Relaxed structures: Fd-3m LuRh2(111) on Fm-3m Cu(111)

1 cell of LuRh2(111) on 4 of Cu(111), with [01-1] along [10-1]; the film is strained by −3.4% and −3.4% in the plane and +3.0% along its normal. The learned potential PET-MAD placed the film on the substrate, for up to three pairs of terminations. DFT then relaxed up to 6 Å on each side of the interface, with the rest of the substrate held and the rest of the film rigid, and the same atoms of each slab alone.

The interface (24 Cu, 6 Lu and 12 Rh atoms), relaxed in r2SCAN+rVV10:
42
Lattice="5.0479 0 0 -2.5239 4.3716 0 0 0 38.4" pbc="T T F"
Cu 1.262 0.724 7.382
Cu 3.787 0.724 7.382
Cu 0.001 2.909 7.382
Cu 2.525 2.909 7.382
Cu 0 1.452 9.409
Cu 2.524 1.452 9.409
Cu -1.262 3.638 9.409
Cu 1.262 3.638 9.409
Cu 0.005 0.002 11.442
Cu 2.529 0.002 11.442
Cu -1.257 2.188 11.442
Cu 1.267 2.188 11.442
Cu 1.27 0.728 13.492
Cu 3.796 0.728 13.491
Cu 0.01 2.914 13.482
Cu 2.533 2.916 13.492
Cu 0.02 1.457 15.549
Cu 2.542 1.452 15.541
Cu -1.236 3.633 15.55
Cu 1.277 3.634 15.548
Cu -1.242 2.193 17.597
Cu 1.26 2.192 17.595
Cu -2.512 4.369 17.572
Cu 0.008 4.359 17.596
Rh 1.262 0.72 19.742
Rh 3.807 0.72 19.737
Rh 2.536 2.926 19.746
Lu 0.013 2.912 21.019
Rh 2.535 1.454 21.878
Lu 0.012 0 22.413
Rh -1.237 2.196 24.022
Rh 1.27 2.186 24.037
Rh 0.024 4.364 24.041
Lu 0.014 0 25.641
Rh 0.011 2.914 26.231
Lu 2.539 1.456 26.714
Rh 0.02 1.448 28.405
Rh -1.25 3.647 28.412
Rh 1.291 3.647 28.394
Lu 2.545 1.454 29.849
Rh -2.511 4.366 30.639
Lu 0.016 2.91 31.052

The strained slab of Fd-3m LuRh2(111) alone (6 Lu and 12 Rh atoms), relaxed in r2SCAN+rVV10:
18
Lattice="5.0479 0 0 -2.5239 4.3716 0 0 0 25.6" pbc="T T F"
Rh 1.26 0.739 7.141
Rh 3.793 0.741 7.172
Rh 2.525 2.94 7.166
Lu 0.004 2.922 8.403
Rh 2.519 1.462 9.296
Lu -0.002 0.011 9.759
Rh 2.524 0 11.447
Rh -1.253 2.204 11.43
Rh 1.25 2.2 11.432
Lu -0.004 0.009 13.04
Rh -0.007 2.923 13.631
Lu 2.521 1.465 14.113
Rh 0.003 1.456 15.804
Rh -1.267 3.655 15.811
Rh 1.274 3.656 15.793
Lu 2.527 1.462 17.249
Rh 5.043 0.003 18.039
Lu -0.001 2.918 18.451

The interface (24 Cu, 6 Lu and 12 Rh atoms), relaxed in r2SCAN+rVV10:
42
Lattice="5.0479 0 0 -2.5239 4.3716 0 0 0 38.4" pbc="T T F"
Cu 1.262 0.724 7.441
Cu 3.787 0.724 7.441
Cu 0.001 2.909 7.441
Cu 2.525 2.909 7.441
Cu 0 1.452 9.469
Cu 2.524 1.452 9.469
Cu -1.262 3.638 9.469
Cu 1.262 3.638 9.469
Cu 0.005 0.002 11.502
Cu 2.529 0.002 11.502
Cu -1.257 2.188 11.502
Cu 1.267 2.188 11.502
Cu 1.27 0.73 13.509
Cu 3.794 0.719 13.565
Cu 0.018 2.921 13.564
Cu 2.521 2.921 13.567
Cu 0.061 1.428 15.567
Cu 2.5 1.425 15.567
Cu -1.242 3.69 15.563
Cu 1.282 3.637 15.746
Cu -1.245 2.188 17.335
Cu 1.291 2.156 17.858
Cu -2.481 4.37 17.862
Cu 0.016 4.369 17.897
Lu -1.188 2.135 19.802
Rh 1.32 3.602 20.048
Lu 1.332 0.681 20.794
Rh 3.872 0.673 22.331
Rh 0.074 2.884 22.337
Rh 2.588 2.858 22.298
Lu 1.326 0.688 23.992
Rh -1.212 2.148 24.504
Lu 1.317 3.606 25.104
Rh 0.051 1.417 26.709
Rh 2.587 1.429 26.723
Rh -1.199 3.6 26.713
Lu 1.316 3.604 28.394
Rh 1.317 0.689 28.862
Lu -1.208 2.147 29.7
Rh 1.319 2.162 30.975
Rh -2.473 4.335 30.989
Rh 0.062 4.331 30.987

The strained slab of Fd-3m LuRh2(111) alone (6 Lu and 12 Rh atoms), relaxed in r2SCAN+rVV10:
18
Lattice="5.0479 0 0 -2.5239 4.3716 0 0 0 25.6" pbc="T T F"
Lu -1.195 2.171 7.039
Rh 1.258 3.566 7.521
Lu 1.347 0.731 8.331
Rh 3.881 0.772 9.649
Rh 2.634 2.958 9.749
Rh 0.139 2.943 9.92
Lu 1.328 0.714 11.491
Rh 3.81 2.133 11.961
Lu 1.303 3.609 12.572
Rh 0.038 1.42 14.177
Rh 2.573 1.432 14.191
Rh -1.212 3.603 14.181
Lu 1.303 3.607 15.862
Rh 1.303 0.692 16.33
Lu -1.222 2.15 17.168
Rh 1.306 2.165 18.442
Rh -2.487 4.338 18.456
Rh 0.049 4.334 18.454

The interface (24 Cu, 6 Lu and 12 Rh atoms), relaxed in r2SCAN+rVV10:
42
Lattice="5.0479 0 0 -2.5239 4.3716 0 0 0 38.4" pbc="T T F"
Cu 1.262 0.724 6.974
Cu 3.787 0.724 6.974
Cu 0.001 2.909 6.974
Cu 2.525 2.909 6.974
Cu 0 1.452 9.002
Cu 2.524 1.452 9.002
Cu -1.262 3.638 9.002
Cu 1.262 3.638 9.002
Cu 0.005 0.002 11.034
Cu 2.529 0.002 11.034
Cu -1.257 2.188 11.034
Cu 1.267 2.188 11.034
Cu 2.532 2.917 13.038
Cu 1.262 0.738 13.098
Cu 3.799 0.738 13.101
Cu 0.008 2.913 13.093
Cu 2.548 1.504 15.104
Cu -1.282 3.613 15.085
Cu 1.33 3.612 15.091
Cu 0.035 1.464 15.256
Cu 0.016 4.35 16.851
Cu -1.251 2.17 17.344
Cu 2.535 4.349 17.308
Cu 1.273 2.176 17.456
Lu 2.489 0.002 19.268
Rh 1.222 2.188 20.352
Rh 3.755 2.159 20.725
Rh 5.008 0.019 20.802
Lu -0.148 4.264 22.339
Rh 2.31 2.753 22.793
Lu -0.179 1.328 23.43
Rh 2.302 1.303 25.002
Rh -1.481 3.485 24.995
Rh 1.042 3.489 24.999
Lu -0.218 1.298 26.639
Rh -0.22 4.213 27.186
Lu 2.305 2.756 27.782
Rh 1.044 0.576 29.369
Rh 3.569 0.567 29.367
Rh -0.222 2.756 29.368
Lu 2.308 2.755 31.03
Rh -0.219 1.306 31.503

The strained slab of Fd-3m LuRh2(111) alone (6 Lu and 12 Rh atoms), relaxed in r2SCAN+rVV10:
18
Lattice="5.0479 0 0 -2.5239 4.3716 0 0 0 25.6" pbc="T T F"
Lu -0.086 4.244 6.661
Rh 1.227 2.025 7.865
Rh 3.756 2.182 8.202
Rh 2.326 4.328 8.176
Lu -0.188 4.293 9.78
Rh 2.285 2.798 10.245
Lu -0.211 1.361 10.886
Rh -1.499 3.526 12.449
Rh 2.284 1.343 12.456
Rh 1.024 3.53 12.453
Lu -0.236 1.339 14.093
Rh -0.238 4.254 14.64
Lu 2.287 2.797 15.236
Rh 1.026 0.616 16.823
Rh 3.551 0.608 16.822
Rh -0.241 2.797 16.822
Lu 2.29 2.795 18.484
Rh -0.237 1.347 18.957
